Relaxed structures: Fm-3m VN(100) on Fd-3m NdMg2(100)

9 cells of VN(100) on 2 of NdMg2(100), with [01-1] along [001]; the film is strained by −0.5% and −0.5% in the plane and +0.5% along its normal. The learned potential PET-MAD placed the film on the substrate, for up to three pairs of terminations. DFT then relaxed up to 6 Å on each side of the interface, with the rest of the substrate held and the rest of the film rigid, and the same atoms of each slab alone.

The interface (24 Mg, 54 N, 12 Nd and 54 V atoms), relaxed in r2SCAN+rVV10:
144
Lattice="6.1185 6.1185 0 -6.1185 6.1185 0 0 0 38.4" pbc="T T F"
Nd -6.112 6.113 7.218
Nd 0.006 6.113 7.218
Mg -1.552 3.055 7.99
Mg 1.542 3.056 7.988
Mg -1.552 9.174 7.99
Mg 1.542 9.175 7.988
Nd -3.06 6.112 9.061
Nd 3.058 6.112 9.061
Mg 0.001 1.525 10.202
Mg 0.003 4.592 10.205
Mg 0.001 7.644 10.202
Mg 0.004 10.71 10.205
Nd -3.063 3.062 11.289
Nd 3.056 3.062 11.289
Mg -4.589 6.119 12.387
Mg -1.53 6.119 12.387
Mg 1.53 6.119 12.387
Mg 4.589 6.119 12.387
Nd 0 3.059 13.469
Nd 0 9.178 13.469
Mg -3.059 4.616 14.633
Mg 3.055 4.626 14.61
Mg -3.061 7.641 14.555
Mg 3.057 7.679 14.589
Nd 0.036 6.157 15.662
Nd 6.078 6.153 15.663
Mg 1.56 2.995 16.693
Mg -1.476 3.105 16.723
Mg -1.56 9.109 16.674
Mg 1.475 9.238 16.728
Nd 3.04 6.499 18.134
Nd -3.031 5.637 18.314
Mg 0.407 4.654 18.737
Mg -0.454 10.777 18.725
Mg 0.104 1.449 18.787
Mg -0.109 7.604 18.787
N -1.01 2.557 20.747
N -3.1 4.693 20.652
N -5.164 6.694 20.729
N -1.062 6.683 20.709
N 3.017 6.653 20.66
N -3.1 8.721 20.726
N 0.931 8.668 20.732
N 0.94 4.646 20.79
N -1.006 10.759 20.778
V 1.106 2.663 21.045
V -1.187 4.527 21.01
V 3.034 4.555 21.027
V 1.069 6.662 21.026
V 4.965 6.666 21.026
V -1.189 8.768 21.031
V 3.024 8.772 20.979
V 1.109 10.633 21.01
V -3.132 6.782 21.081
V -3.091 4.631 22.849
V -5.149 6.671 22.816
V -1.037 6.664 22.807
V 3.004 6.681 22.811
V -1.046 2.579 22.869
V 0.949 4.629 22.878
V -3.096 8.722 22.918
V 0.956 8.712 22.855
N 3.014 8.709 22.923
V -1.04 10.75 22.865
N 0.989 10.756 22.949
N 0.979 2.588 22.979
N -1.072 4.634 22.951
N 3.012 4.642 22.957
N -3.1 6.67 22.993
N 0.974 6.674 22.972
N 5.041 6.672 22.974
N -1.065 8.708 22.969
N -5.268 6.672 24.948
N 2.9 6.682 24.932
N -1.044 2.611 24.99
N -3.073 4.602 24.966
N 1.001 4.608 24.997
N -1.174 6.675 24.951
V 3.086 8.618 25.039
N -3.083 8.734 25.002
N 1.01 8.742 24.983
N -1.023 10.711 24.986
V 1.032 2.474 25.072
V -0.993 4.753 25.066
V 3.108 4.755 25.054
V 4.881 6.635 25.104
V -3.278 6.654 25.098
V 0.817 6.679 25.105
V -0.969 8.593 25.075
V 1.057 10.869 25.067
V -1.033 2.595 27.043
N 1.006 2.595 27.043
V -3.073 4.635 27.043
N -1.033 4.635 27.043
V 1.006 4.635 27.043
N 3.046 4.635 27.043
V -5.112 6.674 27.043
N -3.073 6.674 27.043
V -1.033 6.674 27.043
N 1.006 6.674 27.043
V 3.046 6.674 27.043
N 5.085 6.674 27.043
V -3.073 8.714 27.043
N -1.033 8.714 27.043
V 1.007 8.714 27.043
N 3.046 8.714 27.043
V -1.033 10.753 27.043
N 1.006 10.753 27.043
N -1.027 2.591 29.08
N -3.067 4.631 29.08
N 1.012 4.631 29.08
N -5.106 6.67 29.08
N -1.027 6.67 29.08
N 3.052 6.67 29.08
N -3.067 8.71 29.08
N 1.012 8.71 29.08
N -1.027 10.749 29.08
V 1.011 2.59 29.198
V -1.028 4.63 29.198
V 3.051 4.63 29.198
V -3.068 6.669 29.198
V 1.011 6.669 29.198
V 5.09 6.669 29.198
V -1.028 8.709 29.198
V 3.051 8.709 29.198
V 1.011 10.748 29.198
V -1.035 2.596 31.001
V -3.075 4.636 31.001
V 1.004 4.636 31.001
V -5.114 6.675 31.001
V -1.035 6.675 31.001
V 3.044 6.675 31.001
V -3.075 8.715 31.001
V 1.004 8.715 31.001
V -1.035 10.754 31.001
N 1.009 2.597 31.254
N -1.031 4.637 31.254
N 3.048 4.637 31.254
N -3.07 6.676 31.254
N 1.009 6.676 31.254
N 5.088 6.676 31.254
N -1.031 8.716 31.254
N 3.048 8.716 31.254
N 1.009 10.755 31.254

The strained slab of Fm-3m VN(100) alone (54 N and 54 V atoms), relaxed in r2SCAN+rVV10:
108
Lattice="6.1185 6.1185 0 -6.1185 6.1185 0 0 0 24" pbc="T T F"
N -1.062 2.626 6.724
N -5.13 6.728 6.722
N 3.043 6.692 6.723
N -1.026 10.799 6.724
N -3.082 4.674 6.798
N 0.991 4.676 6.798
N 0.993 8.75 6.792
N -3.082 8.753 6.792
N -1.047 6.712 6.871
V 0.969 2.651 7.027
V 3.062 4.655 7.025
V 5.08 6.713 6.978
V 3.014 8.715 7.026
V 1.017 10.816 7.026
V -1.069 4.638 7.051
V -3.121 6.74 7.051
V 1.027 6.695 7.051
V -1.023 8.785 7.05
V -1.046 2.637 8.823
V -5.123 6.712 8.823
V 3.03 6.714 8.822
V -1.049 10.788 8.822
N 0.99 2.638 8.95
V -3.07 4.68 8.905
V 0.987 4.686 8.905
N 3.036 4.668 8.948
N 5.073 6.713 8.895
V -3.08 8.736 8.901
V 0.981 8.748 8.901
N 3.028 8.749 8.949
N 0.998 10.795 8.949
N -1.039 4.673 8.976
N -3.085 6.707 8.976
V -1.045 6.712 8.97
N 0.994 6.719 8.975
N -1.051 8.752 8.975
N -1.132 2.591 10.954
N -3.014 4.59 10.991
N 1.078 4.742 10.991
N 3.075 6.623 10.952
N -1.045 6.712 11.035
N -5.165 6.799 10.953
N -3.166 8.684 10.989
N 0.928 8.834 10.989
N -0.956 10.831 10.952
V 0.854 2.757 11.082
V 3.177 4.55 11.085
V -0.915 4.552 11.069
V -3.204 6.582 11.067
V 5.072 6.708 11.083
V 1.115 6.841 11.067
V 2.913 8.609 11.084
V -1.173 8.871 11.066
V 1.121 10.932 11.084
V -1.046 2.635 13.036
N 0.994 2.635 13.036
V -3.085 4.674 13.036
N -1.046 4.674 13.036
V 0.994 4.674 13.036
N 3.033 4.674 13.036
V -5.125 6.713 13.036
N -3.085 6.713 13.036
V -1.046 6.713 13.036
N 0.994 6.713 13.036
V 3.033 6.714 13.036
N 5.073 6.714 13.036
V -3.085 8.753 13.036
N -1.046 8.753 13.036
V 0.994 8.753 13.036
N 3.033 8.753 13.036
V -1.046 10.793 13.036
N 0.994 10.793 13.036
N -1.04 2.63 15.073
N -3.08 4.67 15.073
N 0.999 4.67 15.073
N -5.119 6.709 15.073
N -1.04 6.709 15.073
N 3.039 6.709 15.073
N -3.08 8.749 15.073
N 0.999 8.749 15.073
N -1.04 10.788 15.073
V 0.998 2.629 15.191
V -1.041 4.669 15.191
V 3.038 4.669 15.191
V -3.081 6.708 15.191
V 0.998 6.708 15.191
V 5.077 6.708 15.191
V -1.041 8.748 15.191
V 3.038 8.748 15.191
V 0.998 10.787 15.191
V -1.048 2.635 16.993
V -3.087 4.675 16.993
V 0.992 4.675 16.993
V -5.127 6.714 16.993
V -1.048 6.714 16.993
V 3.031 6.714 16.993
V -3.087 8.754 16.993
V 0.992 8.754 16.993
V -1.048 10.793 16.993
N 0.996 2.636 17.247
N -1.044 4.676 17.247
N 3.035 4.676 17.247
N -3.083 6.715 17.247
N 0.996 6.715 17.247
N 5.075 6.715 17.247
N -1.044 8.755 17.247
N 3.035 8.755 17.247
N 0.996 10.794 17.247

The interface (24 Mg, 54 N, 12 Nd and 54 V atoms), relaxed in r2SCAN+rVV10:
144
Lattice="6.1185 6.1185 0 -6.1185 6.1185 0 0 0 38.4" pbc="T T F"
Mg -1.541 3.06 7.278
Mg 1.532 3.057 7.279
Mg -1.541 9.178 7.278
Mg 1.532 9.175 7.279
Nd -3.069 6.113 8.317
Nd 3.049 6.113 8.317
Mg -0.006 1.512 9.359
Mg -0.002 4.606 9.36
Mg -0.006 7.631 9.359
Mg -0.002 10.725 9.36
Nd 3.053 3.063 10.331
Nd 3.053 9.181 10.331
Mg -4.587 6.12 11.533
Mg -1.533 6.116 11.538
Mg 1.532 6.121 11.533
Mg 4.586 6.116 11.538
Nd 0 3.059 12.64
Nd 0 9.178 12.64
Mg -3.059 4.589 13.722
Mg 3.059 4.589 13.722
Mg -3.059 7.648 13.722
Mg 3.059 7.648 13.722
Nd 0.004 0.072 14.801
Nd -0.002 6.049 14.804
Mg -1.441 3.061 15.765
Mg 1.444 3.06 15.764
Mg -1.525 9.168 15.779
Mg 1.525 9.172 15.777
Nd -3.025 6.132 17.186
Nd 3.029 6.129 17.154
Mg 0.002 10.673 17.86
Mg 0.005 7.754 17.965
Mg 0.002 1.325 18.416
Mg -0.003 4.777 18.442
Nd -2.802 3.06 18.571
Nd 2.8 3.078 18.572
N -0.005 0.938 20.631
N -4.06 4.92 20.585
N 4.044 4.918 20.587
N -2.071 7.141 20.594
N 2.056 7.144 20.603
N -0.008 9.091 20.566
N -0.005 5.024 20.659
N -2.061 2.979 20.798
N 2.05 2.979 20.798
V -4.114 6.893 20.843
V 4.105 6.891 20.845
V -0.005 2.986 20.905
V -2.031 5.192 20.852
V 2.021 5.197 20.853
V -0.012 7.051 20.929
V -0.01 11.143 20.908
V -1.861 9.076 20.988
V 1.845 9.082 20.985
V -0.009 0.946 22.726
V -1.995 2.978 22.745
V 1.98 2.974 22.745
V -4.052 5.026 22.732
V -0.004 4.998 22.746
V 4.041 5.025 22.733
V -2.077 7.051 22.747
V 2.062 7.053 22.749
N -2.036 5.013 22.839
N 2.022 5.012 22.838
N -4.096 7.06 22.832
N 4.083 7.061 22.833
V -0.008 9.101 22.778
N -0.007 11.143 22.845
N -0.009 2.973 22.876
N -0.006 7.05 22.861
N -2.063 9.099 22.895
N 2.048 9.099 22.894
N -0.006 0.943 24.88
N -2.051 2.977 24.897
N 2.04 2.977 24.896
N -4.097 5.034 24.874
N -0.006 5.007 24.889
N 4.082 5.036 24.876
N -2.038 7.038 24.876
N 2.023 7.04 24.877
N -0.007 9.099 24.877
V 0.003 2.969 24.984
V -2.075 4.97 24.97
V 2.064 4.982 24.967
V -4.056 7.095 24.968
V -0.013 7.05 24.951
V 4.047 7.1 24.966
V -2.041 9.093 24.987
V 2.023 9.091 24.985
V -0.009 11.149 24.956
V -0.009 0.941 26.957
V -2.048 2.98 26.957
N -0.009 2.98 26.957
V 2.031 2.98 26.957
V -4.088 5.02 26.957
N -2.048 5.02 26.957
V -0.009 5.02 26.957
N 2.031 5.02 26.957
V 4.07 5.02 26.957
N -4.088 7.059 26.957
V -2.048 7.059 26.957
N -0.009 7.059 26.957
V 2.031 7.059 26.957
N 4.07 7.059 26.957
N -2.048 9.099 26.957
V -0.009 9.099 26.957
N 2.031 9.099 26.957
N -0.009 11.138 26.957
N -0.003 0.937 28.994
N -2.043 2.976 28.994
N 2.036 2.976 28.994
N -4.082 5.016 28.994
N -0.003 5.016 28.994
N 4.076 5.016 28.994
N -2.043 7.055 28.994
N 2.036 7.055 28.994
N -0.003 9.095 28.994
V -0.004 2.975 29.112
V -2.044 5.015 29.112
V 2.035 5.015 29.112
V -4.083 7.054 29.112
V -0.004 7.054 29.112
V 4.075 7.054 29.112
V -2.044 9.094 29.112
V 2.035 9.094 29.112
V -0.004 11.133 29.112
V -0.011 0.942 30.914
V -2.05 2.981 30.914
V 2.029 2.981 30.914
V -4.09 5.021 30.914
V -0.011 5.021 30.914
V 4.068 5.021 30.914
V -2.05 7.06 30.914
V 2.029 7.06 30.914
V -0.011 9.1 30.914
N -0.007 2.982 31.168
N -2.046 5.022 31.168
N 2.033 5.022 31.168
N -4.086 7.061 31.168
N -0.007 7.061 31.168
N 4.072 7.061 31.168
N -2.046 9.101 31.168
N 2.033 9.101 31.168
N -0.007 11.14 31.168

The interface (24 Mg, 54 N, 12 Nd and 54 V atoms), relaxed in r2SCAN+rVV10:
144
Lattice="6.1185 6.1185 0 -6.1185 6.1185 0 0 0 38.4" pbc="T T F"
Mg 1.835 3.052 6.844
Mg 1.835 9.171 6.844
Nd -3.032 6.111 7.854
Nd 3.087 6.111 7.854
Mg 0.002 1.533 8.782
Mg 0.003 4.58 8.782
Mg 0.002 7.652 8.782
Mg 0.003 10.699 8.782
Nd 3.023 3.06 9.866
Nd 3.023 9.179 9.866
Mg -4.587 6.118 10.991
Mg -1.525 6.117 10.99
Mg 1.531 6.118 10.991
Mg 4.593 6.117 10.99
Nd -0.003 3.058 12.108
Nd -0.003 9.176 12.108
Mg -3.059 4.589 13.174
Mg 3.059 4.589 13.174
Mg -3.059 7.648 13.174
Mg 3.059 7.648 13.174
Nd 6.115 6.119 14.303
Nd -0.032 6.119 14.402
Mg -1.526 3.11 15.388
Mg 1.511 3.052 15.406
Mg -1.525 9.129 15.388
Mg 1.511 9.187 15.407
Nd 3.066 6.119 16.052
Nd -3.212 6.12 16.265
Mg -0.208 1.561 17.608
Mg -0.209 10.679 17.611
Mg 0.243 4.646 17.732
Mg 0.242 7.596 17.734
Nd -2.934 3.427 18.758
Nd -2.939 8.819 18.756
Mg 3.454 6.123 19.076
Mg -4.542 6.122 19.24
N 1.539 4.085 21.047
N -0.552 6.126 21.002
N 1.54 8.162 21.048
N -0.595 2.047 21.129
N -2.626 4.063 21.085
N 3.479 6.122 21.133
N -2.628 8.184 21.084
N -0.596 10.202 21.128
V 1.308 2.11 21.343
V -0.477 4.096 21.305
N -4.627 6.123 21.252
V -2.433 6.122 21.286
V 1.35 6.124 21.303
V -0.477 8.156 21.306
V 1.307 10.133 21.343
V 3.602 4.176 21.38
V 5.539 6.126 21.413
V 3.605 8.065 21.382
V -2.616 4.113 23.119
V -2.622 8.139 23.119
V 1.495 4.066 23.165
V -4.613 6.122 23.224
V -0.559 6.117 23.152
V 3.509 6.124 23.224
V 1.492 8.18 23.165
N 1.471 2.037 23.293
V -0.585 2.064 23.262
N -0.572 4.091 23.26
N 3.511 4.067 23.314
N -2.585 6.122 23.255
N 1.474 6.121 23.255
N 5.563 6.121 23.329
N -0.57 8.152 23.259
N 3.511 8.176 23.316
V -0.579 10.177 23.259
N 1.471 10.206 23.294
N -0.555 2.047 25.346
N -2.597 4.084 25.307
N 1.46 4.089 25.313
N -4.634 6.122 25.348
N -0.567 6.123 25.302
N 3.514 6.12 25.331
N -2.595 8.158 25.305
N 1.461 8.153 25.313
N -0.557 10.197 25.346
V 1.519 2.058 25.411
V -0.586 4.088 25.404
V 3.493 4.072 25.429
V -2.608 6.122 25.423
V 1.472 6.119 25.423
V 5.564 6.118 25.371
V -0.586 8.153 25.402
V 3.495 8.166 25.426
V 1.519 10.182 25.414
V -0.567 2.042 27.396
N 1.472 2.042 27.396
V -2.607 4.082 27.396
N -0.567 4.082 27.396
V 1.472 4.082 27.396
N 3.512 4.082 27.396
V -4.646 6.121 27.396
N -2.607 6.121 27.396
V -0.567 6.121 27.396
N 1.472 6.121 27.396
V 3.512 6.121 27.396
N 5.551 6.121 27.396
V -2.607 8.161 27.396
N -0.567 8.161 27.396
V 1.472 8.161 27.396
N 3.512 8.161 27.396
V -0.567 10.2 27.396
N 1.472 10.2 27.396
N -0.562 2.038 29.433
N -2.601 4.077 29.433
N 1.478 4.077 29.433
N -4.641 6.117 29.433
N -0.562 6.117 29.433
N 3.517 6.117 29.433
N -2.601 8.156 29.433
N 1.478 8.156 29.433
N -0.562 10.196 29.433
V 1.477 2.037 29.551
V -0.563 4.076 29.551
V 3.516 4.076 29.551
V -2.602 6.116 29.551
V 1.477 6.116 29.551
V 5.556 6.116 29.551
V -0.563 8.155 29.551
V 3.516 8.155 29.551
V 1.477 10.195 29.551
V -0.569 2.043 31.354
V -2.609 4.082 31.354
V 1.47 4.082 31.354
V -4.649 6.122 31.354
V -0.569 6.122 31.354
V 3.509 6.122 31.354
V -2.609 8.161 31.354
V 1.47 8.161 31.354
V -0.57 10.201 31.354
N 1.474 2.044 31.608
N -0.565 4.083 31.608
N 3.514 4.083 31.608
N -2.605 6.123 31.608
N 1.474 6.123 31.608
N 5.553 6.123 31.608
N -0.565 8.162 31.608
N 3.514 8.162 31.608
N 1.474 10.202 31.608
